Relaxed structures from a DFT study of an O vacancy near the interface of amorphous Al2O3 on amorphous InGa3Zn2O8

They can include metastable forms and reference structures, such as a clean host or a free molecule. Learned potentials proposed many of the starting structures, and made any amorphous part.

A reaction's end (Al52Ga30HIn10O157Zn20, charge +1), relaxed in r2SCAN:
270
Lattice="11 0 0 0 11 0 0 0 25.3497" pbc="T T T"
O 7.736 9.513 0.101
Ga 8.343 3.965 0.151
O 0.401 10.034 0.168
In 2.441 3.861 0.406
Zn 7.074 0.329 0.527
Ga 9.558 9.541 0.555
Zn 3.587 0.678 0.695
O 5.577 7.205 0.69
Ga 5.473 5.245 0.931
Ga 3.427 7.331 0.997
O 3.634 5.452 1.138
O 9.03 5.569 1.085
O 5.748 3.221 1.177
O 1.459 7.775 1.225
In 0.064 6.2 1.382
Zn 10.796 2.953 1.51
O 0.231 1.111 1.59
O 8.864 2.976 1.609
O 2.989 2.271 1.689
O 3.267 10.079 1.699
Zn 1.381 9.706 1.933
O 9.049 10.478 2.088
O 6.302 0.439 2.279
O 0.827 4.351 2.288
Zn 7.963 6.215 2.53
Ga 6.129 2.218 2.63
O 6.021 5.584 2.769
H 9.714 7.609 2.769
O 3.86 7.753 2.782
O 7.307 7.963 3.004
Ga 10.333 0.438 3.076
Zn 8.88 3.693 3.382
Ga 5.597 7.452 3.406
Ga 3.826 9.838 3.422
In 7.375 9.991 3.39
Ga 2.908 1.964 3.47
O 0.411 10.033 3.536
O 4.693 2.622 3.849
O 0.78 6.481 3.758
Zn 4.781 4.668 3.91
O 7.339 2.611 3.96
Ga 1.322 4.645 4.063
O 3.001 0.321 4.213
O 9.983 1.95 4.209
Ga 10.058 7.036 4.218
Zn 2.573 7.127 4.225
O 5.452 9.514 4.223
O 8.863 5.436 4.306
O 1.822 2.869 4.617
O 3.089 5.24 4.651
O 8.674 10.689 4.898
O 2.92 8.836 5.015
Zn 1.548 10.277 5.046
Ga 8.304 1.522 5.168
O 5.232 7.168 5.212
Ga 5.503 2.487 5.549
O 5.944 4.295 5.613
O 0.547 4.634 5.846
O 10.023 7.8 5.836
Zn 10.699 2.852 5.926
O 6.621 1.101 5.981
Ga 4.565 8.758 5.965
In 7.807 4.974 6.315
Zn 4.793 5.83 6.442
O 8.743 2.84 6.482
In 2.451 3.804 6.574
O 4.095 2.435 6.745
In 9.213 9.574 6.659
O 0.547 10.217 6.671
Zn 10.85 6.168 6.893
O 4.568 10.376 6.922
O 7.176 9.163 7.223
Ga 6.339 10.784 7.284
O 0.965 2.392 7.461
O 9.24 5.556 7.586
O 1.4 7.007 7.592
O 6.337 5.996 7.669
Zn 1.505 0.507 7.774
O 3.661 5.043 7.765
O 4.238 8.012 7.792
Ga 0.872 8.705 7.789
O 8.947 0.268 8.028
Ga 4.493 1.899 8.452
In 8.079 2.176 8.488
O 10.144 8.874 8.531
O 6.168 1.117 8.626
Ga 3.896 9.774 8.645
Zn 2.983 6.678 8.767
In 6.232 7.819 8.774
O 3.202 0.709 8.877
O 2.056 9.55 8.864
Ga 5.477 4.801 8.967
O 7.143 3.954 9.069
Ga 0.392 2.696 9.245
Zn 8.784 5.086 9.391
O 9.667 3.174 9.551
O 5.501 9.668 9.628
O 0.286 0.832 9.72
O 4.545 3.257 9.684
Ga 9.633 10.866 9.742
O 1.654 3.928 9.797
O 4.871 6.276 9.952
O 7.831 7.225 9.971
Ga 9.541 7.877 9.96
O 10.184 6.219 10.334
Zn 1.962 0.05 10.374
Zn 6.322 0.203 10.544
O 8.23 0.943 10.527
O 2.251 6.917 10.701
Ga 3.112 3.318 10.824
O 9.791 9.451 11.015
In 0.843 5.391 11.182
O 3.018 9.801 11.331
O 2.457 1.747 11.534
In 9.141 2.537 11.66
Ga 4.348 6.398 11.74
Zn 7.776 6.3 11.773
O 5.324 1.019 12.017
O 0.001 3.509 11.972
O 3.491 4.671 12.038
Ga 2.203 8.325 11.96
O 8.23 4.454 12.121
O 6.02 6.928 12.38
Zn 3.698 0.155 12.543
O 10.296 1.076 12.845
Ga 1.08 1.555 12.816
Ga 9.829 9.092 12.864
O 3.481 7.486 13.032
O 8.468 7.829 12.968
O 0.62 8.323 13.008
O 0.636 5.63 13.291
Ga 6.169 1.869 13.375
O 1.973 0.063 13.503
Ga 6.699 8.247 13.523
O 8.018 2.111 13.597
O 5.981 3.684 13.628
Al 0.052 4.042 13.687
Al 7.822 4.084 13.813
Zn 4.107 4.159 13.765
O 6.545 10.044 13.757
O 1.279 2.844 14.084
Al 0.707 7.047 14.283
O 9.705 10.02 14.444
Ga 9.444 0.941 14.597
O 9.541 4.02 14.589
O 7.497 5.602 14.772
Al 3.744 7.508 14.864
O 4.209 5.708 15.027
O 5.505 1.37 15.087
O 5.778 7.617 15.09
O 3.374 9.322 15.095
Al 2.006 10.479 15.146
O 2.087 6.793 15.29
O 10.336 7.28 15.325
Al 6.472 10.854 15.294
O 3.295 3.435 15.498
Al 5.886 5.788 15.618
Al 8.774 6.494 15.72
O 8.063 0.38 15.901
O 10.545 1.904 15.911
Al 1.452 2.511 15.854
Al 2.558 5.128 15.883
Al 9.963 8.993 15.95
O 2.299 0.96 16.044
O 0.852 4.282 16.134
O 8.283 8.218 16.089
O 0.687 9.66 16.05
Al 4.801 2.7 16.152
Al 9.864 3.585 16.402
O 5.851 4.119 16.465
O 5.758 9.821 16.506
Al 6.609 8.226 16.721
Al 4.089 9.393 16.733
O 8.15 2.873 16.943
O 9.03 5.191 16.924
O 4.085 7.673 16.984
O 6.723 6.375 17.172
Al 7.371 4.417 17.356
Al 8.035 1.216 17.471
O 4.367 1.942 17.645
O 2.691 5.327 17.622
O 2.93 10.206 17.661
O 1.599 2.534 17.811
Al 1.178 9.628 17.787
Al 2.737 1.032 17.92
Al 2.938 7.001 18.14
O 10.25 9.118 18.121
Al 1.24 4.359 18.231
O 1.463 7.961 18.25
O 6.604 0.624 18.327
O 10.354 3.475 18.255
O 6.914 8.553 18.448
O 9.421 0.822 18.5
O 0.945 0.209 18.615
Al 10.986 1.815 18.567
O 0.18 5.736 18.632
Al 7.317 6.854 18.916
Al 9.528 5.067 19.005
Al 10.815 7.443 18.974
O 7.582 4.764 19.086
O 9.054 6.873 19.099
Al 5.194 1.554 19.19
Al 6.452 10.071 19.368
Al 9.526 10.252 19.353
O 4.803 9.355 19.647
O 3.468 0.937 19.664
O 3.564 6.833 19.759
O 1.969 4.26 19.997
O 6.019 2.907 20.116
O 6.045 6.452 20.083
O 8.028 10.063 20.233
O 0.522 1.909 20.292
Al 1.039 0.164 20.498
Al 6.193 4.707 20.489
O 5.775 0.451 20.615
Al 4.98 7.836 20.636
O 2.156 9.755 20.6
Al 3.018 5.501 20.749
O 0.229 7.515 20.703
Al 3.839 10.464 20.662
O 9.778 4.787 20.788
O 10.494 10.336 20.798
Al 1.401 3.086 21.197
O 4.444 4.62 21.355
Al 6.588 1.803 21.456
Al 1.799 8.155 21.529
Al 0.153 5.853 21.581
O 6.324 8.559 21.639
O 8.289 2.264 21.938
O 1.928 6.289 21.877
O 3.664 8.246 21.88
Al 7.69 9.536 21.892
O 7.225 4.85 22.016
Al 8.819 4.022 22.071
O 2.773 2.469 22.181
O 1.07 0.391 22.317
O 0.582 4.081 22.353
O 3.974 10.956 22.471
Al 4.187 3.425 22.636
Al 10.706 10.159 22.598
O 5.666 2.455 22.831
O 9.178 9.048 22.756
O 7.158 0.066 22.859
Al 2.562 0.886 23.002
O 10.217 6.124 23.067
O 0.877 8.804 23.058
Al 6.641 5.79 23.411
O 5.062 6.396 23.418
Al 8.46 1.302 23.461
Al 4.237 7.897 23.476
Al 5.423 10.78 23.483
Al 9.367 7.498 23.649
O 9.268 3.858 23.847
O 9.971 0.459 23.904
Al 0.019 4.328 23.975
O 7.664 7.119 24.028
O 5.385 9.142 24.134
O 4.077 3.495 24.405
O 2.21 0.782 24.679
Al 5.731 2.644 24.739
O 2.927 8.007 24.657
O 7.549 1.989 24.82
O 6.673 4.631 24.817
Al 1.128 8.428 24.806
O 5.237 0.831 24.926
O 0.506 2.797 24.945
Al 6.609 8.207 25.014
Al 0.479 0.92 25.135
O 0.995 5.323 25.057
O 10.221 7.904 25.174

A reaction's end (Al52Ga30HIn10O157Zn20, charge +1), relaxed in r2SCAN:
270
Lattice="11 0 0 0 11 0 0 0 25.3497" pbc="T T T"
Ga 8.302 3.851 0.142
O 7.733 9.507 0.115
O 0.383 10.03 0.167
In 2.413 3.917 0.406
Zn 7.015 0.308 0.475
Ga 9.551 9.515 0.547
Zn 3.581 0.722 0.687
O 5.585 7.187 0.694
Ga 5.493 5.24 0.928
O 8.883 5.473 0.966
Ga 3.39 7.315 1.024
O 5.772 3.199 1.188
O 3.647 5.451 1.151
O 1.445 7.792 1.248
In 10.91 6.243 1.433
Zn 10.854 2.982 1.541
O 0.307 1.097 1.628
O 8.922 2.88 1.615
O 2.991 2.317 1.673
O 3.292 10.11 1.695
Zn 1.427 9.725 1.859
O 9.135 10.373 2.151
O 6.336 0.403 2.254
O 0.815 4.412 2.343
Zn 8.052 6.223 2.526
Ga 6.138 2.173 2.631
O 6.049 5.559 2.765
O 3.885 7.776 2.792
Ga 10.28 0.531 3.04
O 7.313 7.965 2.96
Zn 8.85 3.66 3.358
Ga 5.626 7.392 3.364
Ga 3.868 9.816 3.41
In 7.387 9.973 3.404
Ga 2.915 2.005 3.451
O 0.455 10.073 3.603
O 4.713 2.578 3.857
Zn 4.838 4.623 3.917
H 10.876 9.354 3.911
O 7.344 2.539 3.967
O 0.903 6.512 4.005
Ga 10.058 6.951 3.993
O 2.984 0.329 4.129
Ga 1.359 4.673 4.11
O 9.999 1.938 4.233
O 5.483 9.58 4.262
O 8.839 5.317 4.352
Zn 2.68 7.122 4.352
O 1.835 2.87 4.618
O 3.174 5.196 4.718
O 8.702 10.678 4.901
O 2.991 8.887 5.029
Ga 8.319 1.504 5.205
O 5.247 7.18 5.183
Zn 1.736 10.392 5.199
Ga 5.517 2.458 5.569
O 5.961 4.261 5.628
O 10.012 7.862 5.597
O 0.581 4.599 5.898
O 6.653 1.101 6.049
Zn 10.713 2.856 5.953
Ga 4.659 8.794 5.966
In 7.825 4.973 6.315
Zn 4.802 5.823 6.408
O 8.778 2.813 6.512
In 2.474 3.795 6.599
In 9.165 9.494 6.646
Zn 10.848 6.248 6.703
O 0.563 10.223 6.653
O 4.101 2.413 6.76
O 4.575 10.408 6.942
O 7.12 9.132 7.179
Ga 6.35 10.783 7.35
O 0.984 2.369 7.483
O 9.265 5.662 7.542
O 1.431 7.01 7.491
O 6.332 6.01 7.651
Zn 1.479 0.49 7.837
O 3.695 5.043 7.779
O 4.24 8.029 7.788
Ga 0.897 8.691 7.758
O 8.897 0.198 8.065
O 10.151 8.768 8.435
Ga 4.492 1.897 8.475
In 8.075 2.165 8.489
Ga 3.89 9.782 8.648
O 6.169 1.125 8.673
Zn 2.969 6.679 8.738
In 6.213 7.809 8.78
O 3.208 0.708 8.916
Ga 5.468 4.809 8.939
O 2.04 9.567 8.855
O 7.154 3.97 9.01
Ga 0.397 2.702 9.251
Zn 8.812 5.085 9.317
O 9.667 3.175 9.54
O 5.512 9.681 9.615
O 0.277 0.834 9.734
O 4.557 3.262 9.698
O 1.659 3.933 9.801
Ga 9.609 10.895 9.781
Ga 9.542 7.863 9.907
O 4.875 6.279 9.96
O 7.819 7.264 9.968
Zn 1.962 0.058 10.403
O 10.126 6.203 10.375
Zn 6.307 0.206 10.568
O 8.221 0.964 10.555
O 2.176 6.934 10.637
Ga 3.118 3.326 10.829
O 9.82 9.439 10.969
In 0.825 5.395 11.169
O 3.023 9.793 11.329
O 2.456 1.757 11.543
In 9.137 2.558 11.666
Zn 7.837 6.304 11.748
Ga 4.419 6.373 11.759
Ga 2.21 8.299 11.924
O 5.315 1.014 12.038
O 0.001 3.513 11.97
O 3.505 4.679 12.041
O 8.219 4.447 12.129
O 6.071 6.904 12.395
Zn 3.692 0.141 12.56
O 10.293 1.081 12.836
Ga 1.077 1.562 12.819
Ga 9.851 9.092 12.834
O 3.497 7.468 12.999
O 8.494 7.834 12.958
O 0.635 8.325 12.997
O 0.632 5.634 13.281
Ga 6.168 1.868 13.388
O 1.963 0.065 13.503
Ga 6.729 8.238 13.531
O 8.016 2.111 13.611
O 5.974 3.681 13.64
Al 0.05 4.048 13.686
Zn 4.096 4.147 13.771
Al 7.814 4.086 13.82
O 6.553 10.035 13.76
O 1.276 2.852 14.086
Al 0.705 7.049 14.273
O 9.705 10.02 14.418
Ga 9.438 0.94 14.589
O 9.539 4.028 14.59
O 7.494 5.602 14.78
Al 3.744 7.504 14.841
O 4.207 5.705 15.024
O 5.505 1.363 15.096
O 5.774 7.615 15.086
O 3.365 9.314 15.084
Al 1.995 10.475 15.145
O 2.089 6.792 15.274
O 10.333 7.279 15.317
Al 6.473 10.847 15.296
O 3.291 3.433 15.502
Al 5.881 5.787 15.622
Al 8.775 6.489 15.722
O 8.067 0.365 15.905
O 10.538 1.905 15.903
Al 1.445 2.511 15.856
Al 2.555 5.13 15.885
Al 9.953 8.993 15.922
O 2.288 0.958 16.042
O 0.671 9.66 16.049
O 0.85 4.283 16.138
O 8.277 8.215 16.081
Al 4.797 2.697 16.155
Al 9.857 3.581 16.402
O 5.843 4.118 16.471
O 5.748 9.816 16.504
Al 6.602 8.223 16.723
Al 4.079 9.386 16.725
O 8.143 2.868 16.941
O 9.023 5.187 16.929
O 4.083 7.668 16.987
O 6.717 6.376 17.176
Al 7.365 4.412 17.359
Al 8.031 1.21 17.471
O 4.356 1.935 17.643
O 2.686 5.328 17.624
O 2.916 10.199 17.65
O 1.591 2.531 17.814
Al 1.161 9.623 17.789
Al 2.725 1.025 17.918
Al 2.934 7.002 18.144
O 10.248 9.113 18.139
Al 1.231 4.359 18.229
O 6.598 0.619 18.327
O 10.346 3.47 18.254
O 1.458 7.958 18.252
O 6.913 8.554 18.448
O 9.415 0.819 18.504
O 0.939 0.208 18.619
Al 10.979 1.814 18.573
O 0.169 5.736 18.623
Al 7.31 6.854 18.919
Al 9.522 5.063 19.005
Al 10.807 7.441 18.979
O 7.574 4.76 19.088
O 9.046 6.867 19.111
Al 5.182 1.547 19.185
Al 6.444 10.068 19.371
Al 9.517 10.248 19.359
O 4.795 9.35 19.649
O 3.46 0.927 19.66
O 3.551 6.835 19.769
O 1.945 4.266 20.005
O 5.998 2.908 20.105
O 6.035 6.454 20.085
O 8.018 10.061 20.239
O 0.509 1.906 20.3
Al 1.028 0.16 20.503
Al 6.18 4.705 20.483
O 5.766 0.449 20.616
Al 4.971 7.835 20.646
O 2.143 9.749 20.602
O 0.223 7.5 20.71
Al 3.826 10.456 20.66
O 9.787 4.764 20.785
Al 3.005 5.5 20.755
O 10.483 10.331 20.806
Al 1.382 3.088 21.206
Al 6.567 1.811 21.447
O 4.429 4.616 21.351
Al 1.793 8.149 21.534
Al 0.152 5.837 21.588
O 6.31 8.569 21.647
O 8.27 2.251 21.912
O 1.924 6.287 21.894
O 3.654 8.249 21.89
Al 7.682 9.538 21.897
O 7.219 4.844 22.003
Al 8.806 4.007 22.057
O 2.76 2.456 22.171
O 1.059 0.381 22.324
O 0.592 4.085 22.384
O 3.962 10.949 22.468
Al 4.163 3.422 22.633
Al 10.699 10.148 22.603
O 5.647 2.459 22.823
O 9.168 9.039 22.761
O 7.154 0.061 22.875
Al 2.552 0.88 23.002
O 10.189 6.094 23.067
O 0.868 8.791 23.063
Al 8.461 1.318 23.449
Al 6.621 5.767 23.406
O 5.05 6.392 23.406
Al 4.225 7.89 23.487
Al 5.412 10.771 23.472
Al 9.343 7.477 23.638
O 9.252 3.791 23.822
O 9.964 0.465 23.911
Al 10.975 4.346 23.992
O 7.642 7.106 24.016
O 5.374 9.139 24.149
O 4.036 3.487 24.402
O 2.197 0.774 24.68
Al 5.71 2.674 24.726
O 2.911 7.976 24.667
O 7.539 1.989 24.814
O 6.61 4.565 24.77
Al 1.111 8.387 24.807
O 5.224 0.84 24.908
O 0.495 2.803 24.97
Al 6.604 8.193 25.019
Al 0.471 0.928 25.131
O 0.909 5.349 25.115
O 10.207 7.89 25.155

A reaction's end (Al52Ga30HIn10O157Zn20, charge +1), relaxed in HSE06:
270
Lattice="11 0 0 0 11 0 0 0 25.3497" pbc="T T T"
O 7.736 9.492 0.101
Ga 8.385 4.007 0.232
O 0.349 9.968 0.176
In 2.517 3.883 0.409
Zn 7.044 0.302 0.461
Ga 9.53 9.429 0.562
Zn 3.591 0.678 0.67
O 5.572 7.226 0.714
Ga 5.517 5.261 0.951
Ga 3.434 7.338 0.985
O 3.665 5.467 1.121
O 5.756 3.184 1.19
O 9 5.591 1.186
O 1.43 7.73 1.179
In 0.024 6.157 1.294
O 8.984 2.933 1.591
O 0.308 0.963 1.71
O 2.965 2.283 1.674
Zn 10.921 2.851 1.66
O 3.275 10.086 1.699
Zn 1.413 9.721 1.877
O 9.083 10.328 2.14
O 6.282 0.356 2.214
O 0.786 4.429 2.334
Ga 6.069 2.116 2.615
H 9.801 7.673 2.676
O 6.015 5.545 2.775
Zn 8.159 6.223 2.845
O 3.906 7.795 2.751
O 7.309 7.952 3.038
Ga 10.296 0.308 3.142
Ga 5.621 7.357 3.326
Zn 8.784 3.554 3.368
Ga 3.843 9.838 3.421
In 7.335 9.97 3.401
Ga 2.857 2.001 3.464
O 0.39 9.765 3.589
O 0.956 6.681 3.814
O 7.296 2.406 3.946
O 4.671 2.54 3.858
Zn 4.823 4.588 3.931
Ga 10.68 8.001 3.983
O 2.876 0.317 4.101
Ga 1.295 4.774 4.08
O 10 1.812 4.242
Zn 2.794 7.107 4.302
O 5.449 9.625 4.283
O 8.71 5.154 4.359
O 1.779 2.921 4.586
O 3.122 5.191 4.659
O 8.663 10.631 4.899
O 2.979 8.885 5.009
O 5.166 7.177 5.142
Zn 1.619 10.295 5.117
Ga 8.304 1.458 5.221
Ga 5.492 2.419 5.568
O 5.922 4.225 5.628
O 10.096 7.991 5.689
O 0.543 4.675 5.814
Zn 10.705 2.887 5.889
Ga 4.637 8.809 5.952
O 6.643 1.095 6.095
In 7.81 4.928 6.265
Zn 4.814 5.838 6.425
O 8.77 2.794 6.496
In 2.449 3.834 6.536
Zn 10.775 6.289 6.644
O 4.058 2.418 6.737
In 9.13 9.546 6.705
O 0.597 10.281 6.696
O 4.561 10.407 6.945
O 7.111 9.141 7.208
Ga 6.321 10.78 7.403
O 0.966 2.461 7.461
O 9.213 5.664 7.495
O 1.347 7.047 7.505
O 3.635 5.066 7.736
O 6.323 5.99 7.653
Zn 1.494 0.583 7.789
O 4.243 8.021 7.763
Ga 0.866 8.74 7.792
O 8.861 0.228 8.079
Ga 4.455 1.911 8.452
In 8.06 2.187 8.498
O 10.127 8.853 8.494
Ga 3.874 9.767 8.63
O 6.138 1.157 8.687
Zn 2.905 6.688 8.709
In 6.195 7.801 8.777
O 3.173 0.711 8.876
O 2.059 9.508 8.912
O 7.141 3.971 9.042
Ga 5.466 4.814 8.955
Ga 0.384 2.734 9.24
Zn 8.801 5.112 9.279
O 9.657 3.195 9.536
O 5.508 9.703 9.576
O 0.277 0.856 9.692
O 4.505 3.285 9.659
O 1.629 3.954 9.837
Ga 9.615 10.916 9.783
Ga 9.513 7.902 9.939
O 4.875 6.285 9.957
O 7.801 7.278 9.967
Zn 1.96 0.052 10.376
O 10.11 6.237 10.357
Zn 6.299 0.236 10.567
O 8.232 0.992 10.555
O 2.172 6.917 10.662
Ga 3.097 3.347 10.835
O 9.795 9.469 11.001
In 0.778 5.418 11.178
O 3.001 9.806 11.36
O 2.446 1.764 11.534
In 9.141 2.579 11.675
Zn 7.819 6.314 11.762
Ga 4.414 6.379 11.756
Ga 2.211 8.295 11.931
O 10.982 3.543 11.985
O 3.556 4.67 12.044
O 5.333 1.024 12.063
O 8.218 4.456 12.148
O 6.059 6.93 12.399
Zn 3.7 0.149 12.56
O 10.312 1.107 12.846
Ga 1.096 1.567 12.836
Ga 9.854 9.095 12.858
O 3.498 7.468 13.006
O 8.489 7.848 12.965
O 0.633 8.323 13.003
O 0.63 5.645 13.289
Ga 6.193 1.868 13.412
O 1.988 0.09 13.532
Ga 6.73 8.251 13.541
O 8.037 2.115 13.615
O 6.002 3.677 13.676
Al 0.059 4.057 13.7
Al 7.83 4.092 13.837
Zn 4.132 4.161 13.782
O 6.562 10.044 13.784
O 1.295 2.869 14.087
Al 0.714 7.054 14.284
O 9.722 10.032 14.434
Ga 9.456 0.953 14.592
O 9.551 4.035 14.606
O 7.513 5.611 14.796
Al 3.752 7.506 14.846
O 4.226 5.716 15.037
O 5.526 1.371 15.117
O 5.791 7.623 15.098
O 3.385 9.315 15.094
Al 2.027 10.49 15.162
O 2.102 6.789 15.276
O 10.343 7.291 15.329
Al 6.491 10.854 15.317
O 3.317 3.442 15.508
Al 5.899 5.801 15.632
Al 8.784 6.505 15.742
O 8.083 0.387 15.909
O 10.558 1.916 15.903
Al 1.469 2.526 15.858
Al 2.579 5.134 15.894
Al 9.976 9.005 15.936
O 0.699 9.67 16.046
O 2.316 0.977 16.053
O 0.879 4.29 16.137
O 8.297 8.23 16.097
Al 4.822 2.712 16.168
Al 9.873 3.584 16.405
O 5.862 4.135 16.483
O 5.768 9.82 16.52
Al 6.622 8.23 16.734
Al 4.1 9.383 16.73
O 9.043 5.195 16.939
O 8.162 2.886 16.958
O 4.096 7.67 16.997
O 6.742 6.389 17.178
Al 7.381 4.43 17.365
Al 8.053 1.226 17.473
O 2.705 5.33 17.633
O 2.944 10.216 17.644
O 4.391 1.961 17.663
O 1.619 2.54 17.816
Al 1.192 9.637 17.778
Al 2.763 1.045 17.919
Al 2.946 7.003 18.149
O 10.27 9.126 18.112
O 10.381 3.48 18.236
Al 1.244 4.364 18.222
O 1.482 7.975 18.242
O 6.622 0.637 18.329
O 9.443 0.828 18.492
O 6.913 8.554 18.462
O 0.963 0.21 18.611
Al 0.008 1.82 18.558
O 0.194 5.754 18.589
Al 7.332 6.856 18.926
Al 10.83 7.454 18.95
Al 9.547 5.083 18.966
O 7.584 4.802 19.088
O 9.072 6.887 19.087
Al 5.225 1.573 19.207
Al 9.544 10.258 19.339
Al 6.463 10.088 19.371
O 3.494 0.948 19.663
O 4.813 9.378 19.657
O 3.562 6.836 19.776
O 1.948 4.274 20.022
O 6.044 2.94 20.129
O 6.063 6.477 20.115
O 8.046 10.07 20.217
O 0.54 1.901 20.28
Al 1.043 0.16 20.488
Al 6.228 4.73 20.516
O 5.824 0.491 20.625
Al 4.989 7.857 20.642
O 2.166 9.758 20.6
Al 3.835 10.478 20.65
O 9.834 4.756 20.712
O 0.256 7.518 20.674
Al 3.012 5.505 20.769
O 10.502 10.333 20.788
Al 1.381 3.084 21.202
O 4.444 4.63 21.375
Al 6.65 1.854 21.466
Al 0.123 5.858 21.538
Al 1.799 8.148 21.514
O 6.305 8.63 21.653
O 1.889 6.263 21.897
O 3.655 8.222 21.883
Al 7.689 9.589 21.879
O 8.331 2.358 21.985
O 7.26 4.888 22.045
Al 8.929 4.183 22.141
O 2.751 2.479 22.217
O 1.068 0.389 22.303
O 0.497 4.009 22.382
O 3.974 10.965 22.446
Al 4.197 3.412 22.631
Al 10.703 10.169 22.587
O 9.165 9.081 22.744
O 5.685 2.471 22.831
O 7.187 0.11 22.854
O 9.953 6.091 22.851
Al 2.553 0.867 23.002
O 0.862 8.793 23.039
Al 6.641 5.792 23.44
Al 5.438 10.797 23.433
Al 8.498 1.369 23.475
O 5.073 6.418 23.459
Al 4.242 7.916 23.477
Al 9.313 7.502 23.57
O 9.991 0.474 23.914
O 9.314 3.829 23.947
Al 0.081 4.05 24.049
O 7.639 7.139 24.035
O 5.378 9.17 24.135
O 4.099 3.49 24.402
O 2.194 0.662 24.672
Al 5.76 2.641 24.738
O 2.923 8.011 24.651
O 7.548 1.977 24.837
Al 1.115 8.398 24.775
O 5.225 0.835 24.888
O 6.703 4.642 24.862
O 0.975 5.203 25.02
Al 6.586 8.209 25.012
O 0.557 2.656 25.058
O 10.22 7.835 25.089
Al 0.478 0.823 25.179
